Relaxed surfaces of Zr6O2MnAl2Ru3 (P4mm)

Miller indices refer to the conventional cell with roughly a = 3.2 Å, c = 21.2 Å. A slab's termination, or an adsorbate's site, needn't be the most stable one. Unless it was free, the lattice is the bulk crystal's, which may come from another functional.

A (001) slab (2 Al, 1 Mn, 2 O, 3 Ru and 6 Zr atoms, net moment 2.1 μB), relaxed in r2SCAN with the first 7 atoms held:
14
Lattice="3.2272 0 0 0 3.2272 0 0 0 33.8447" pbc="T T F"
Ru 1.614 1.614 12.005
Zr 0 0 13.672
O 0 0 15.912
Zr 1.614 1.614 15.89
Zr 0 0 18.147
Ru 1.614 1.614 19.658
Al 0 0 21.117
Zr 0 0 7.694
Mn 1.614 1.614 9.256
Al 0 0 10.715
Ru 1.614 1.614 22.542
Zr 0 0 24.094
Zr 1.614 1.614 26.145
O 0 0 26.524

A (111) slab (10 Al, 5 Mn, 10 O, 15 Ru and 30 Zr atoms, net moment 14.4 μB), relaxed in r2SCAN with the first 25 atoms held:
70
Lattice="4.5639 0 0 2.282 21.2133 0 0 0 26.1031" pbc="T T F"
Mn 2.282 3.422 11.081
Al 4.564 4.874 11.238
Ru 2.282 6.156 11.377
Zr 4.564 7.814 11.556
Zr 2.282 10.019 11.795
O 4.564 10.04 11.797
Zr 4.564 12.263 12.037
Ru 2.282 13.765 12.2
Al 4.564 15.215 12.357
Ru 2.282 16.66 12.513
Zr 4.564 18.165 12.676
Zr 2.282 20.385 12.916
O 4.564 20.413 12.919
Zr 2.282 1.432 13.161
Mn 4.564 3.177 13.35
Al 2.282 4.628 13.507
Ru 4.564 5.911 13.645
Zr 2.282 7.569 13.825
O 2.282 9.795 14.066
Zr 4.564 9.773 14.063
Zr 2.282 12.017 14.306
Ru 4.564 13.52 14.469
Al 2.282 14.97 14.626
Ru 4.564 16.414 14.782
Zr 2.282 17.92 14.945
Zr 4.564 13.129 7.389
Ru 2.282 14.425 7.945
Al 4.564 15.821 7.911
Zr 4.564 18.679 8.079
O 4.564 20.946 8.141
Ru 2.282 17.171 8.188
Zr 2.282 20.897 8.5
Zr 2.282 1.92 8.658
Mn 4.564 3.745 8.839
Al 2.282 5.142 8.876
Zr 2.282 7.982 9.249
Ru 4.564 6.413 9.304
O 2.282 10.211 9.373
Zr 4.564 10.247 9.61
Zr 2.282 12.455 9.652
Ru 4.564 13.972 9.933
Al 2.282 15.444 10.23
Ru 4.564 16.95 10.289
Zr 2.282 18.425 10.39
Zr 4.564 20.626 10.588
O 2.282 20.664 10.693
Zr 4.564 1.681 10.853
O 2.282 20.163 15.145
Zr 4.564 20.099 15.24
Zr 4.564 1.167 15.461
Mn 2.282 2.945 15.686
Al 4.564 4.385 15.685
Ru 2.282 5.693 15.87
Zr 4.564 7.293 16.087
O 4.564 9.591 16.338
Zr 2.282 9.494 16.431
Ru 2.282 13.374 16.561
Zr 4.564 11.867 16.679
Al 4.564 14.747 16.862
Ru 2.282 16.164 16.868
Zr 4.564 17.612 17.267
Zr 2.282 19.893 17.33
Zr 2.282 0.9 17.66
O 4.564 19.86 17.686
Mn 4.564 2.756 17.813
Ru 4.564 5.372 17.946
Al 2.282 4.097 18.159
Zr 2.282 6.933 18.339
Zr 4.564 9.182 18.448
O 2.282 9.035 18.716

A (113) slab (10 Al, 5 Mn, 10 O, 15 Ru and 30 Zr atoms, net moment 15.3 μB), relaxed in r2SCAN with the first 26 atoms held:
70
Lattice="4.5639 0 0 2.282 22.1734 0 0 0 25.7154" pbc="T T F"
Ru 4.564 5.655 11.061
O 2.282 20.703 11.148
Zr 4.564 20.677 11.139
Ru 2.282 13.639 11.254
Zr 2.282 7.241 11.576
Al 4.564 15.026 11.704
Zr 4.564 0.665 11.841
Ru 2.282 16.408 12.153
Zr 4.564 9.35 12.261
O 2.282 9.371 12.267
Mn 2.282 2.335 12.383
Zr 4.564 17.849 12.62
Al 4.564 3.723 12.834
Zr 2.282 11.497 12.958
Ru 2.282 4.95 13.232
Zr 2.282 19.972 13.31
O 4.564 19.999 13.318
Ru 4.564 12.934 13.424
Zr 4.564 6.536 13.747
Al 2.282 14.321 13.874
Zr 4.564 22.134 14.011
Ru 4.564 15.703 14.323
Zr 2.282 8.645 14.431
O 4.564 8.666 14.438
Mn 4.564 1.63 14.553
Zr 2.282 17.144 14.791
Zr 4.564 2.349 7.598
O 2.282 11.018 7.815
Zr 4.564 10.832 8.057
Ru 2.282 17.975 8.052
Mn 2.282 3.863 8.18
Zr 4.564 19.193 8.285
Al 4.564 5.188 8.431
Zr 2.282 13.001 8.613
O 4.564 21.32 8.815
Zr 2.282 21.291 9.012
Ru 2.282 6.296 9.099
Zr 4.564 7.876 9.342
Ru 4.564 14.392 9.256
Zr 2.282 1.284 9.473
Al 2.282 15.753 9.591
Zr 2.282 10.142 10.002
O 4.564 10.036 10.073
Ru 4.564 17.081 10.062
Mn 4.564 3.043 10.189
Zr 2.282 18.563 10.448
Al 2.282 4.412 10.741
Zr 4.564 12.223 10.749
Al 2.282 3.072 14.91
Zr 4.564 10.772 15.155
Ru 4.564 4.331 15.419
Ru 2.282 12.177 15.503
O 2.282 19.305 15.469
Zr 4.564 19.209 15.57
Al 4.564 13.638 15.881
Zr 2.282 5.862 16.05
Zr 2.282 21.428 16.156
Ru 2.282 15.004 16.372
Zr 4.564 7.957 16.547
Mn 2.282 0.971 16.635
O 2.282 7.992 16.774
Zr 4.564 16.304 17.037
Al 4.564 2.197 17.213
Ru 2.282 3.53 17.32
Zr 2.282 10.167 17.361
Ru 4.564 11.69 17.529
Zr 2.282 18.554 17.495
O 4.564 18.31 17.728
Al 2.282 13.054 17.891
Zr 4.564 4.789 18.084

A (112) slab (10 Al, 5 Mn, 10 O, 15 Ru and 30 Zr atoms, net moment 14.7 μB), relaxed in r2SCAN with the first 26 atoms held:
70
Lattice="4.5639 0 0 0 21.5783 0 0 0 25.7004" pbc="T T F"
Zr 0 7.199 11.036
Zr 2.282 17.858 11.008
O 0 9.388 11.509
Zr 2.282 9.366 11.505
Zr 0 20.041 11.48
O 2.282 20.068 11.486
Zr 2.282 0.684 11.961
Zr 0 11.573 11.982
Mn 0 2.399 12.332
Ru 2.282 13.05 12.302
Al 2.282 3.826 12.641
Al 0 14.475 12.61
Ru 0 5.087 12.913
Ru 2.282 15.895 12.918
Zr 0 17.376 13.238
Zr 2.282 6.717 13.266
Zr 0 8.884 13.735
O 2.282 8.905 13.74
O 0 19.585 13.716
Zr 2.282 19.558 13.71
Zr 0 0.201 14.191
Zr 2.282 11.09 14.213
Ru 0 12.567 14.532
Mn 2.282 1.917 14.562
Al 2.282 13.992 14.841
Al 0 3.343 14.871
Zr 0 12.911 7.448
Zr 2.282 1.999 7.567
Mn 0 3.549 8.001
Ru 2.282 14.147 8.138
Al 2.282 4.886 8.15
Al 0 15.527 8.255
Ru 0 6.083 8.69
Ru 2.282 16.85 8.678
Zr 0 18.339 8.73
Zr 2.282 7.657 8.757
O 2.282 9.836 9.121
O 0 20.517 9.124
Zr 2.282 20.515 9.326
Zr 0 9.844 9.36
Zr 0 1.112 9.557
Zr 2.282 12.02 9.635
Mn 2.282 2.905 10.088
Ru 0 13.491 10.07
Al 0 4.321 10.495
Al 2.282 14.92 10.521
Ru 2.282 5.661 10.745
Ru 0 16.405 10.738
Ru 2.282 4.629 15.111
Ru 0 15.437 15.127
Zr 0 6.205 15.5
Zr 2.282 16.878 15.507
O 2.282 19.116 15.936
O 0 8.463 15.978
Zr 0 19.06 16.018
Zr 2.282 8.359 16.06
Zr 2.282 21.325 16.41
Zr 0 10.684 16.551
Ru 2.282 12.196 16.594
Mn 0 1.51 16.768
Al 0 13.531 17.01
Al 2.282 2.824 17.177
Ru 0 4.122 17.175
Ru 2.282 14.903 17.195
Zr 2.282 5.627 17.703
Zr 0 16.348 17.71
Zr 0 7.851 18.04
Zr 2.282 18.621 18.03
O 2.282 7.673 18.294
O 0 18.406 18.283
